Relaxed point defects in Ta6CN2 (P-31m)

Each is one defect in a periodic cell, named by the atoms that it adds and removes. Nearby atoms may have rearranged, and its site needn't be the most stable one. Unless it was free, the lattice is the bulk crystal's, which may come from another functional.

One interstitial H atom (C6HN12Ta36), relaxed in r2SCAN with the lattice free:
55
Lattice="-7.9857 -4.6105 0 7.9857 -4.6106 0 0 0 9.8643" pbc="T T T"
C -2.676 -4.582 0.007
C 2.648 -4.582 0.007
Ta -0.905 -7.649 1.228
Ta -3.566 -6.123 1.231
Ta 1.756 -6.126 1.222
Ta -6.219 -4.582 1.228
Ta -0.896 -4.582 1.231
Ta 4.431 -4.582 1.222
Ta -3.566 -3.04 1.231
Ta 1.756 -3.037 1.222
Ta -0.905 -1.514 1.228
H -0.014 -9.192 2.474
N -2.678 -7.654 2.474
N 2.65 -7.654 2.474
N -5.336 -6.12 2.474
N -0.014 -6.116 2.474
N 5.307 -6.12 2.474
N -0.014 -3.047 2.474
Ta 0.877 -7.649 3.72
Ta -1.784 -6.126 3.726
Ta 3.538 -6.123 3.718
Ta -4.459 -4.582 3.726
Ta 0.868 -4.582 3.718
Ta 6.19 -4.582 3.72
Ta -1.784 -3.037 3.726
Ta 3.538 -3.04 3.718
Ta 0.877 -1.514 3.72
C -2.676 -4.582 4.941
C 2.648 -4.582 4.941
C -0.014 -9.192 4.958
Ta -0.906 -7.647 6.162
Ta -3.566 -6.123 6.165
Ta 1.758 -6.123 6.165
Ta -6.216 -4.582 6.162
Ta -0.896 -4.582 6.165
Ta 4.427 -4.582 6.165
Ta -3.566 -3.04 6.165
Ta 1.758 -3.04 6.165
Ta -0.906 -1.516 6.162
N -2.676 -7.655 7.406
N 2.647 -7.655 7.406
N -5.338 -6.118 7.406
N -0.014 -6.119 7.406
N 5.31 -6.118 7.406
N -0.014 -3.044 7.406
Ta -1.786 -6.123 8.648
Ta 3.538 -6.123 8.647
Ta -4.456 -4.582 8.648
Ta 0.867 -4.582 8.647
Ta -1.786 -3.04 8.648
Ta 3.538 -3.04 8.647
Ta 0.878 -7.647 8.65
Ta 6.188 -4.582 8.65
Ta 0.878 -1.516 8.65
C -0.014 -9.192 9.854

One interstitial Be atom (BeC8N16Ta48), relaxed in r2SCAN with the lattice free:
73
Lattice="0 0 -9.8453 -5.3441 -9.2563 0 -5.3441 9.2563 0" pbc="T T T"
Ta -3.605 -3.044 -8.671
Ta -8.949 3.008 -8.671
Ta -6.175 4.61 -8.671
Ta -6.235 -4.646 -8.636
Ta -6.257 -1.553 -8.623
Ta -8.915 -0.035 -8.623
Ta -3.571 -0.002 -8.623
Ta -6.247 1.531 -8.636
Ta -0.913 1.516 -8.623
Ta -3.557 3.059 -8.623
Ta -3.557 6.16 -8.623
Ta -6.247 7.688 -8.636
N -5.359 -6.193 -7.382
N -5.359 -3.1 -7.382
N -8.024 -1.561 -7.382
N -2.68 -1.553 -7.382
N -8.024 1.516 -7.382
N -2.68 1.524 -7.382
N -5.345 3.063 -7.382
Be -8.024 4.61 -7.382
N -5.345 6.157 -7.382
Ta -4.53 -4.646 -6.094
Ta -7.148 -3.096 -6.142
Ta -4.458 -1.568 -6.129
Ta -7.133 -0.035 -6.142
Ta -1.789 -0.002 -6.142
Ta -9.802 1.531 -6.129
Ta -4.448 1.516 -6.142
Ta -7.099 3.008 -6.094
Ta -1.804 3.059 -6.142
Ta -4.47 4.61 -6.129
Ta -7.099 6.212 -6.094
Ta -4.448 7.704 -6.142
C -5.351 -0.02 -4.919
C -8.024 4.61 -4.902
C -2.682 4.61 -4.919
C -5.351 9.24 -4.919
Ta -6.253 -4.646 -3.688
Ta -3.571 -3.103 -3.693
Ta -6.246 -1.566 -3.699
Ta -8.91 -0.018 -3.699
Ta -3.565 -0.018 -3.699
Ta -6.238 1.516 -3.688
Ta -0.902 1.529 -3.699
Ta -8.915 3.067 -3.693
Ta -3.574 3.062 -3.699
Ta -6.242 4.61 -3.693
Ta -3.574 6.157 -3.699
Ta -6.238 7.704 -3.688
N -5.356 -6.191 -2.46
N -5.356 -3.102 -2.46
N -8.024 -1.561 -2.46
N -2.68 -1.557 -2.46
N -8.024 1.521 -2.46
N -2.68 1.524 -2.46
N -5.349 3.065 -2.46
N -5.349 6.155 -2.46
Ta -4.462 -4.646 -1.227
Ta -7.131 -3.099 -1.22
Ta -4.467 -1.553 -1.232
Ta -7.139 -0.018 -1.22
Ta -1.795 -0.018 -1.22
Ta -9.811 1.516 -1.232
Ta -4.459 1.529 -1.22
Ta -7.133 3.067 -1.227
Ta -1.787 3.062 -1.22
Ta -4.452 4.61 -1.232
Ta -7.133 6.153 -1.227
Ta -4.459 7.69 -1.22
C -5.353 -0.016 -0.001
C -8.024 4.61 -0.018
C -2.678 4.61 -0.001
C -5.353 9.236 -0.001

One interstitial O atom (C8N16OTa48), relaxed in r2SCAN with the lattice free:
73
Lattice="0 0 -9.898 -5.3207 -9.2158 0 -5.3207 9.2158 0" pbc="T T T"
Ta -6.212 -7.658 -8.688
Ta -6.203 -4.594 -8.678
Ta -3.547 -3.073 -8.676
Ta -6.215 -1.543 -8.688
Ta -3.551 0.011 -8.676
Ta -3.54 3.072 -8.678
Ta -6.189 4.613 -8.687
Ta -3.553 6.148 -8.678
Ta -6.198 7.689 -8.676
Ta -3.561 -6.129 -8.622
Ta -8.865 -0.011 -8.622
Ta -6.191 1.552 -8.622
N -5.319 -6.125 -7.42
N -5.322 -3.06 -7.431
N -7.99 -1.536 -7.42
N -2.658 -1.53 -7.438
N -7.979 1.542 -7.353
N -2.652 1.542 -7.431
N -5.308 3.072 -7.42
N -5.322 6.144 -7.431
Ta -4.442 -7.665 -6.151
Ta -7.082 -6.135 -6.185
Ta -4.441 -4.582 -6.176
Ta -7.099 -3.058 -6.185
Ta -1.769 -3.059 -6.185
Ta -4.428 -1.535 -6.185
Ta -7.095 -0.007 -6.151
Ta -1.779 0.005 -6.185
Ta -4.411 1.541 -6.176
Ta -7.08 3.083 -6.151
Ta -4.435 4.604 -6.185
Ta -4.444 7.668 -6.176
C -7.979 -4.602 -4.953
C -2.658 -4.585 -4.953
C -5.305 -0.002 -4.953
C -0.012 -0.002 -4.953
Ta -3.558 -6.133 -3.756
Ta -8.864 -0.007 -3.756
Ta -6.195 1.551 -3.756
Ta -6.202 -4.611 -3.722
Ta -8.859 -3.058 -3.722
Ta -3.548 -3.059 -3.722
Ta -6.194 -1.547 -3.731
Ta -0.889 -1.535 -3.722
Ta -3.538 0.005 -3.722
Ta -0.906 1.541 -3.73
Ta -3.555 3.08 -3.722
Ta -6.196 4.633 -3.73
N -7.979 1.542 -2.554
N -5.329 -6.144 -2.487
N -5.315 -3.071 -2.476
N -7.969 -1.536 -2.487
N -2.658 -1.53 -2.469
N -2.665 1.542 -2.476
N -5.319 3.09 -2.487
N -5.316 6.156 -2.476
Ta -4.447 -7.664 -1.285
Ta -7.093 -0.011 -1.285
Ta -7.077 3.086 -1.285
Ta -4.449 -4.603 -1.219
Ta -7.084 -3.067 -1.229
Ta -9.743 -1.543 -1.219
Ta -4.44 -1.527 -1.231
Ta -1.766 0.011 -1.231
Ta -4.425 1.558 -1.219
Ta -1.777 3.072 -1.229
Ta -4.434 4.622 -1.229
Ta -7.091 6.142 -1.231
C -7.979 -4.602 -0.004
C -10.607 0.025 -0.004
C -5.352 0.025 -0.004
O -7.979 1.542 -0.004
C -7.979 4.576 -0.004

One interstitial Ni atom (C8N16NiTa48), relaxed in r2SCAN with the lattice free:
73
Lattice="0 0 -9.8691 -5.3477 -9.2625 0 -5.3477 9.2625 0" pbc="T T T"
Ta -3.632 -3.004 -8.751
Ta -8.98 2.967 -8.751
Ta -6.129 4.613 -8.751
Ta -6.237 -4.65 -8.641
Ta -8.894 -3.095 -8.646
Ta -6.27 -1.545 -8.646
Ta -8.925 -0.047 -8.646
Ta -3.577 0.01 -8.646
Ta -6.252 1.534 -8.641
Ta -0.922 1.508 -8.646
Ta -3.547 3.058 -8.646
Ta -6.252 7.692 -8.641
N -5.36 -6.196 -7.4
N -5.36 -3.103 -7.4
N -8.03 -1.562 -7.4
N -2.682 -1.557 -7.4
N -8.03 1.521 -7.4
N -2.682 1.525 -7.4
N -5.352 3.067 -7.4
Ni -8.03 4.613 -7.4
N -5.352 6.159 -7.4
Ta -7.165 -3.095 -6.155
Ta -4.46 -1.571 -6.16
Ta -9.789 -1.545 -6.155
Ta -7.135 -0.047 -6.155
Ta -1.787 0.01 -6.155
Ta -9.807 1.534 -6.16
Ta -4.442 1.508 -6.155
Ta -1.817 3.058 -6.155
Ta -4.475 4.613 -6.16
Ta -4.582 -4.65 -6.049
Ta -7.08 2.967 -6.049
Ta -7.08 6.259 -6.049
C -5.348 -0.032 -4.929
C -8.03 4.613 -4.898
C -2.697 4.613 -4.929
C -5.348 9.257 -4.929
Ta -6.274 -4.65 -3.692
Ta -3.574 -3.105 -3.692
Ta -6.251 -1.579 -3.716
Ta -8.905 -0.013 -3.716
Ta -3.557 -0.023 -3.716
Ta -6.234 1.502 -3.692
Ta -0.903 1.542 -3.716
Ta -8.922 3.068 -3.692
Ta -3.586 3.058 -3.716
Ta -6.246 4.613 -3.692
Ta -3.586 6.168 -3.716
Ta -6.234 7.724 -3.692
N -5.362 -6.197 -2.466
N -5.362 -3.102 -2.466
N -8.03 -1.562 -2.466
N -2.682 -1.555 -2.466
N -8.03 1.518 -2.466
N -2.682 1.525 -2.466
N -5.35 3.065 -2.466
N -5.35 6.16 -2.466
Ta -4.466 -4.65 -1.239
Ta -7.126 -3.094 -1.215
Ta -4.478 -1.539 -1.24
Ta -7.155 -0.013 -1.215
Ta -1.807 -0.023 -1.215
Ta -9.826 1.502 -1.24
Ta -4.461 1.542 -1.215
Ta -7.138 3.068 -1.239
Ta -1.778 3.058 -1.215
Ta -4.437 4.613 -1.24
Ta -7.138 6.158 -1.239
Ta -4.461 7.684 -1.215
C -5.364 -0.005 -0.003
C -8.03 4.613 -0.034
C -2.667 4.613 -0.003
C -5.364 9.231 -0.003

One interstitial Zn atom (C8N16Ta48Zn), relaxed in r2SCAN with the lattice free:
73
Lattice="0 0 -9.8792 -5.3503 -9.2669 0 -5.3503 9.2669 0" pbc="T T T"
Ta -3.653 -2.973 -8.787
Ta -9.003 2.936 -8.787
Ta -6.095 4.615 -8.787
Ta -6.236 -4.652 -8.653
Ta -8.895 -3.096 -8.654
Ta -6.275 -1.542 -8.654
Ta -8.931 -0.05 -8.654
Ta -3.581 0.014 -8.654
Ta -6.257 1.539 -8.653
Ta -0.925 1.505 -8.654
Ta -3.544 3.06 -8.654
Ta -6.257 7.692 -8.653
N -5.363 -6.199 -7.408
N -5.363 -3.104 -7.408
N -8.034 -1.563 -7.408
N -2.683 -1.557 -7.408
N -8.034 1.52 -7.408
N -2.683 1.526 -7.408
N -5.354 3.068 -7.408
Zn -8.034 4.615 -7.408
N -5.354 6.162 -7.408
Ta -7.173 -3.096 -6.162
Ta -4.46 -1.575 -6.163
Ta -9.792 -1.542 -6.162
Ta -7.136 -0.05 -6.162
Ta -1.786 0.014 -6.162
Ta -9.81 1.539 -6.163
Ta -4.442 1.505 -6.162
Ta -1.822 3.06 -6.162
Ta -4.481 4.615 -6.163
Ta -4.622 -4.652 -6.028
Ta -7.064 2.936 -6.028
Ta -7.064 6.294 -6.028
C -5.35 -0.034 -4.935
C -8.034 4.615 -4.905
C -2.701 4.615 -4.935
C -5.35 9.264 -4.935
Ta -6.281 -4.652 -3.694
Ta -3.574 -3.109 -3.683
Ta -6.253 -1.578 -3.718
Ta -8.91 -0.013 -3.718
Ta -3.56 -0.023 -3.718
Ta -6.235 1.499 -3.694
Ta -0.903 1.542 -3.718
Ta -8.924 3.072 -3.683
Ta -3.587 3.06 -3.718
Ta -6.252 4.615 -3.683
Ta -3.587 6.17 -3.718
Ta -6.235 7.731 -3.694
N -5.37 -6.203 -2.468
N -5.37 -3.101 -2.468
N -8.034 -1.563 -2.468
N -2.683 -1.55 -2.468
N -8.034 1.513 -2.468
N -2.683 1.526 -2.468
N -5.347 3.064 -2.468
N -5.347 6.166 -2.468
Ta -4.465 -4.652 -1.254
Ta -7.143 3.072 -1.254
Ta -7.143 6.158 -1.254
Ta -7.13 -3.097 -1.218
Ta -4.482 -1.536 -1.242
Ta -7.157 -0.013 -1.218
Ta -1.807 -0.023 -1.218
Ta -9.832 1.499 -1.242
Ta -4.464 1.542 -1.218
Ta -1.78 3.06 -1.218
Ta -4.436 4.615 -1.242
Ta -4.464 7.689 -1.218
C -5.367 -0.003 -0.001
C -8.034 4.615 -0.032
C -2.666 4.615 -0.001
C -5.367 9.233 -0.001

One interstitial B atom (BC8N16Ta48), relaxed in r2SCAN with the lattice free:
73
Lattice="0 0 -9.884 -5.3329 -9.2368 0 -5.3329 9.2368 0" pbc="T T T"
C -5.331 -9.234 -9.872
B -5.331 -6.159 -9.872
C -7.994 -4.621 -9.872
C -2.668 -4.621 -9.872
C -5.331 -0.001 -9.872
Ta -8.89 -3.068 -8.656
Ta -3.563 -3.075 -8.651
Ta -0.895 -1.549 -8.656
Ta -8.877 0.005 -8.651
Ta -3.553 3.068 -8.651
Ta -6.208 4.615 -8.656
Ta -6.186 -7.72 -8.589
Ta -3.552 -6.118 -8.589
Ta -6.255 -4.638 -8.589
Ta -6.221 -1.536 -8.647
Ta -3.556 -0.004 -8.647
Ta -6.216 1.538 -8.647
N -5.335 -3.072 -7.392
N -8.002 -1.533 -7.408
N -2.668 -1.548 -7.408
N -7.989 1.539 -7.392
N -2.669 1.531 -7.392
N -5.323 3.079 -7.408
N -5.331 6.157 -7.41
N -5.331 -6.159 -7.268
Ta -7.118 -3.064 -6.154
Ta -4.442 -1.545 -6.158
Ta -7.112 0.001 -6.158
Ta -1.785 -0.017 -6.154
Ta -4.438 1.541 -6.158
Ta -7.09 3.078 -6.154
Ta -4.446 4.62 -6.162
Ta -7.104 6.159 -6.162
Ta -4.442 7.692 -6.162
Ta -4.449 -4.604 -6.129
Ta -9.759 1.538 -6.129
Ta -1.785 3.065 -6.129
C -5.331 -0.001 -4.93
C -7.982 4.627 -4.93
C -2.68 4.627 -4.93
C -5.331 9.218 -4.93
Ta -6.212 -4.604 -3.732
Ta -3.544 -3.064 -3.707
Ta -6.22 -1.545 -3.703
Ta -8.877 -0.017 -3.707
Ta -3.549 0.001 -3.703
Ta -6.223 1.541 -3.703
Ta -0.903 1.538 -3.732
Ta -8.877 3.065 -3.732
Ta -3.572 3.078 -3.707
Ta -6.216 4.62 -3.699
Ta -3.558 6.159 -3.699
Ta -6.22 7.692 -3.699
N -5.331 -6.159 -2.593
N -5.327 -3.072 -2.469
N -7.994 -1.548 -2.453
N -2.66 -1.533 -2.453
N -7.993 1.531 -2.469
N -2.673 1.539 -2.469
N -5.339 3.079 -2.453
N -5.331 6.157 -2.451
Ta -4.476 -7.72 -1.272
Ta -7.11 -6.118 -1.272
Ta -4.406 -4.638 -1.272
Ta -7.099 -3.075 -1.21
Ta -1.772 -3.068 -1.205
Ta -9.767 -1.549 -1.205
Ta -4.441 -1.536 -1.214
Ta -7.106 -0.004 -1.214
Ta -1.785 0.005 -1.21
Ta -4.446 1.538 -1.214
Ta -7.109 3.068 -1.21
Ta -4.454 4.615 -1.205

One interstitial He atom (C8HeN16Ta48), relaxed in r2SCAN with the lattice free:
73
Lattice="-0.0022 0 -9.8647 -5.3345 -9.2316 -0.0012 -5.3345 9.2316 -0.0012" pbc="T T T"
C -5.341 0 -9.864
Ta -6.235 -4.647 -8.655
Ta -6.2 -1.663 -8.733
Ta -8.894 0 -8.672
Ta -3.56 0 -8.654
Ta -6.2 1.663 -8.733
Ta -6.235 4.647 -8.655
Ta -3.582 -6.159 -8.642
Ta -3.563 -3.081 -8.645
Ta -0.91 -1.532 -8.645
Ta -0.91 1.532 -8.645
Ta -3.563 3.081 -8.645
Ta -3.582 6.159 -8.642
He -6.21 0 -7.716
N -5.355 -6.163 -7.406
N -5.339 -3.105 -7.398
N -7.983 -1.497 -7.411
N -2.69 -1.538 -7.401
N -7.983 1.497 -7.411
N -2.69 1.538 -7.401
N -5.339 3.105 -7.398
N -5.355 6.163 -7.406
Ta -4.477 -7.69 -6.16
Ta -4.455 -4.636 -6.169
Ta -7.128 -3.062 -6.176
Ta -1.787 -3.076 -6.158
Ta -1.811 0 -6.154
Ta -7.128 3.062 -6.176
Ta -1.787 3.076 -6.158
Ta -4.455 4.636 -6.169
Ta -4.477 7.69 -6.16
Ta -4.454 -1.565 -6.147
Ta -4.454 1.565 -6.147
Ta -7.217 0 -5.991
C -2.676 -4.625 -4.942
C -5.349 0 -4.929
C -0.024 0 -4.93
C -2.676 4.625 -4.942
Ta -3.57 -6.167 -3.723
Ta -6.225 -4.608 -3.72
Ta -3.566 -3.08 -3.719
Ta -6.239 -1.537 -3.682
Ta -0.908 -1.547 -3.716
Ta -8.922 0 -3.695
Ta -3.568 0 -3.72
Ta -6.239 1.537 -3.682
Ta -0.908 1.547 -3.716
Ta -3.566 3.08 -3.719
Ta -6.225 4.608 -3.72
Ta -3.57 6.167 -3.723
N -5.349 -6.148 -2.477
N -5.344 -3.085 -2.469
N -8.019 -1.536 -2.463
N -2.678 -1.539 -2.477
N -8.019 1.536 -2.463
N -2.678 1.539 -2.477
N -5.344 3.085 -2.469
N -5.349 6.148 -2.477
Ta -4.461 -7.687 -1.23
Ta -4.465 -4.617 -1.224
Ta -7.124 -3.083 -1.229
Ta -1.791 -3.071 -1.231
Ta -4.45 -1.544 -1.242
Ta -7.13 0 -1.218
Ta -1.796 0 -1.23
Ta -4.45 1.544 -1.242
Ta -7.124 3.083 -1.229
Ta -1.791 3.071 -1.231
Ta -4.465 4.617 -1.224
Ta -4.461 7.687 -1.23
C -2.685 -4.618 -0.007
C -0.015 0 -0.002
C -2.685 4.618 -0.007

One interstitial S atom (C8N16STa48), relaxed in r2SCAN with the lattice free:
73
Lattice="0 0 -9.9256 -5.3413 -9.2514 0 -5.3413 9.2514 0" pbc="T T T"
Ta -6.241 -4.626 -8.767
Ta -0.919 1.51 -8.767
Ta -8.894 3.051 -8.767
Ta -3.546 -3.077 -8.738
Ta -6.234 -1.567 -8.722
Ta -8.9 -0.058 -8.738
Ta -3.572 -0.013 -8.722
Ta -6.249 1.515 -8.722
Ta -3.608 3.069 -8.738
Ta -6.239 4.609 -8.715
Ta -3.577 6.146 -8.715
Ta -6.239 7.683 -8.715
N -5.352 -6.189 -7.639
N -5.346 -3.083 -7.5
N -8.016 -1.578 -7.469
N -2.672 -1.551 -7.469
N -8.005 1.504 -7.5
N -2.703 1.514 -7.5
N -5.367 3.063 -7.469
N -5.352 6.146 -7.466
Ta -4.357 -4.602 -6.364
Ta -9.815 1.407 -6.364
Ta -1.882 3.129 -6.364
Ta -7.111 -3.079 -6.209
Ta -1.785 -3.093 -6.218
Ta -4.455 -1.553 -6.222
Ta -7.126 -0.033 -6.222
Ta -1.824 -0.017 -6.209
Ta -4.474 1.52 -6.222
Ta -7.12 3.03 -6.209
Ta -4.475 4.602 -6.218
Ta -4.453 7.677 -6.218
S -5.352 -6.189 -4.991
C -2.686 -4.65 -4.991
C -5.352 -0.022 -4.991
C -0.01 -0.016 -4.991
C -2.676 4.601 -4.991
Ta -3.592 -3.079 -3.774
Ta -6.248 -1.553 -3.761
Ta -0.909 -1.575 -3.765
Ta -8.879 -0.017 -3.774
Ta -3.577 -0.033 -3.761
Ta -6.229 1.52 -3.761
Ta -3.583 3.03 -3.774
Ta -6.228 4.602 -3.765
Ta -3.576 6.159 -3.765
Ta -6.346 -4.602 -3.618
Ta -0.888 1.407 -3.618
Ta -8.821 3.129 -3.618
N -5.357 -3.083 -2.482
N -8.031 -1.551 -2.514
N -2.687 -1.578 -2.514
N -8 1.514 -2.482
N -2.698 1.504 -2.482
N -5.336 3.063 -2.514
N -5.352 6.146 -2.517
N -5.352 -6.189 -2.344
Ta -4.469 -1.567 -1.26
Ta -7.131 -0.013 -1.26
Ta -4.454 1.515 -1.26
Ta -4.464 4.609 -1.267
Ta -7.126 6.146 -1.267
Ta -4.464 7.683 -1.267
Ta -4.462 -4.626 -1.216
Ta -7.157 -3.077 -1.245
Ta -1.803 -0.058 -1.245
Ta -9.784 1.51 -1.216
Ta -7.095 3.069 -1.245
Ta -1.809 3.051 -1.216
C -5.352 -0.022 -0.028
C -7.998 4.618 -0.028
C -2.705 4.618 -0.028
C -5.352 9.201 -0.028

One interstitial F atom (C8FN16Ta48), relaxed in r2SCAN with the lattice free:
73
Lattice="0 0 -9.897 -5.3302 -9.2322 0 -5.3302 9.2322 0" pbc="T T T"
Ta -6.217 -7.687 -8.698
Ta -6.223 -4.614 -8.672
Ta -3.554 -3.093 -8.672
Ta -6.235 -1.565 -8.698
Ta -3.551 -0.012 -8.672
Ta -3.534 3.06 -8.672
Ta -6.198 4.591 -8.698
Ta -3.563 6.126 -8.672
Ta -6.214 7.677 -8.672
Ta -3.59 -6.094 -8.569
Ta -8.928 -0.086 -8.569
Ta -6.132 1.519 -8.569
N -5.345 -6.159 -7.405
N -5.334 -3.077 -7.429
N -7.994 -1.573 -7.405
N -2.663 -1.553 -7.43
N -7.993 1.524 -7.405
N -2.647 1.522 -7.429
N -5.311 3.072 -7.405
N -5.338 6.127 -7.429
Ta -4.445 -7.698 -6.153
Ta -7.093 -6.164 -6.183
Ta -4.445 -4.607 -6.177
Ta -7.116 -3.085 -6.183
Ta -4.437 -1.557 -6.184
Ta -7.112 -0.025 -6.153
Ta -1.78 -0.015 -6.184
Ta -4.416 1.516 -6.177
Ta -7.093 3.062 -6.153
Ta -4.441 4.588 -6.183
Ta -7.103 6.144 -6.184
Ta -4.458 7.662 -6.177
C -5.319 -0.02 -4.953
C -7.993 4.612 -4.953
C -2.663 4.601 -4.953
C -5.337 9.212 -4.953
Ta -3.564 -6.17 -3.753
Ta -8.875 -0.025 -3.753
Ta -6.211 1.535 -3.753
Ta -6.215 -4.644 -3.723
Ta -8.871 -3.085 -3.723
Ta -3.554 -3.088 -3.722
Ta -6.198 -1.57 -3.729
Ta -3.547 -0.015 -3.722
Ta -0.91 1.516 -3.729
Ta -3.563 3.068 -3.723
Ta -6.212 4.626 -3.729
Ta -6.219 7.675 -3.722
N -5.346 -6.16 -2.501
N -5.318 -3.105 -2.477
N -7.993 -1.573 -2.501
N -2.663 -1.553 -2.476
N -7.993 1.524 -2.501
N -2.679 1.522 -2.477
N -5.312 3.073 -2.501
N -5.322 6.155 -2.477
Ta -4.524 -7.713 -1.337
Ta -7.059 -0.086 -1.337
Ta -7.067 3.138 -1.337
Ta -4.459 -4.641 -1.207
Ta -7.094 -3.106 -1.234
Ta -9.752 -1.565 -1.207
Ta -4.442 -1.555 -1.234
Ta -1.775 -0.012 -1.234
Ta -4.439 1.545 -1.207
Ta -1.793 3.06 -1.234
Ta -4.433 4.618 -1.234
Ta -7.102 6.139 -1.234
C -10.627 0.004 -0.004
C -5.36 0.004 -0.004
F -7.993 1.524 -0.004
C -7.993 4.565 -0.004
C -2.663 4.601 -0.004

One interstitial Al atom (AlC8N16Ta48), relaxed in r2SCAN with the lattice free:
73
Lattice="0 0 -9.8518 -5.3605 -9.2847 0 -5.3605 9.2847 0" pbc="T T T"
C -10.719 -0.001 -9.846
Ta -6.341 -7.585 -8.756
Ta -8.755 -0.001 -8.756
Ta -6.341 7.583 -8.756
Ta -6.258 -4.606 -8.64
Ta -8.935 -3.091 -8.639
Ta -3.601 -3.119 -8.64
Ta -6.217 -1.561 -8.64
Ta -3.567 -0.001 -8.639
Ta -6.217 1.56 -8.64
Ta -8.935 3.09 -8.639
Ta -3.601 3.118 -8.64
Ta -6.258 4.605 -8.64
N -5.359 -6.164 -7.395
N -5.359 -3.096 -7.395
N -8.016 -1.561 -7.395
N -2.701 -1.561 -7.395
Al -10.719 -0.001 -7.394
N -8.016 1.56 -7.395
N -2.701 1.56 -7.395
N -5.359 3.094 -7.395
N -5.359 6.163 -7.395
Ta -7.143 -6.195 -6.151
Ta -4.459 -4.606 -6.151
Ta -7.116 -3.12 -6.151
Ta -4.5 -1.561 -6.151
Ta -7.15 -0.001 -6.152
Ta -4.5 1.56 -6.151
Ta -7.116 3.118 -6.151
Ta -4.459 4.605 -6.151
Ta -7.143 6.193 -6.152
Ta -9.737 -1.702 -6.035
Ta -1.963 -0.001 -6.035
Ta -9.737 1.701 -6.035
C -8.031 -4.656 -4.927
C -10.719 -0.001 -4.945
C -5.374 -0.001 -4.927
C -8.031 4.655 -4.927
Ta -6.247 -7.746 -3.688
Ta -6.239 -4.649 -3.713
Ta -8.918 -3.121 -3.69
Ta -3.573 -3.081 -3.713
Ta -6.264 -1.557 -3.713
Ta -8.942 -0.001 -3.688
Ta -3.601 -0.001 -3.69
Ta -6.264 1.555 -3.713
Ta -8.918 3.12 -3.69
Ta -3.573 3.08 -3.713
Ta -6.239 4.648 -3.713
Ta -6.247 7.745 -3.688
N -5.359 -6.182 -2.469
N -5.359 -3.096 -2.469
N -8.031 -1.553 -2.469
N -2.686 -1.553 -2.469
N -8.031 1.551 -2.469
N -2.686 1.551 -2.469
N -5.359 3.094 -2.469
N -5.359 6.18 -2.469
Ta -9.83 -1.54 -1.251
Ta -1.776 -0.001 -1.251
Ta -9.83 1.539 -1.251
Ta -7.16 -6.165 -1.248
Ta -4.478 -4.649 -1.226
Ta -7.144 -3.081 -1.226
Ta -4.453 -1.557 -1.226
Ta -7.116 -0.001 -1.248
Ta -4.453 1.555 -1.226
Ta -7.144 3.08 -1.226
Ta -4.478 4.648 -1.226
Ta -7.16 6.164 -1.248
C -8.046 -4.63 -0.012
C -5.343 -0.001 -0.012
C -8.046 4.629 -0.012
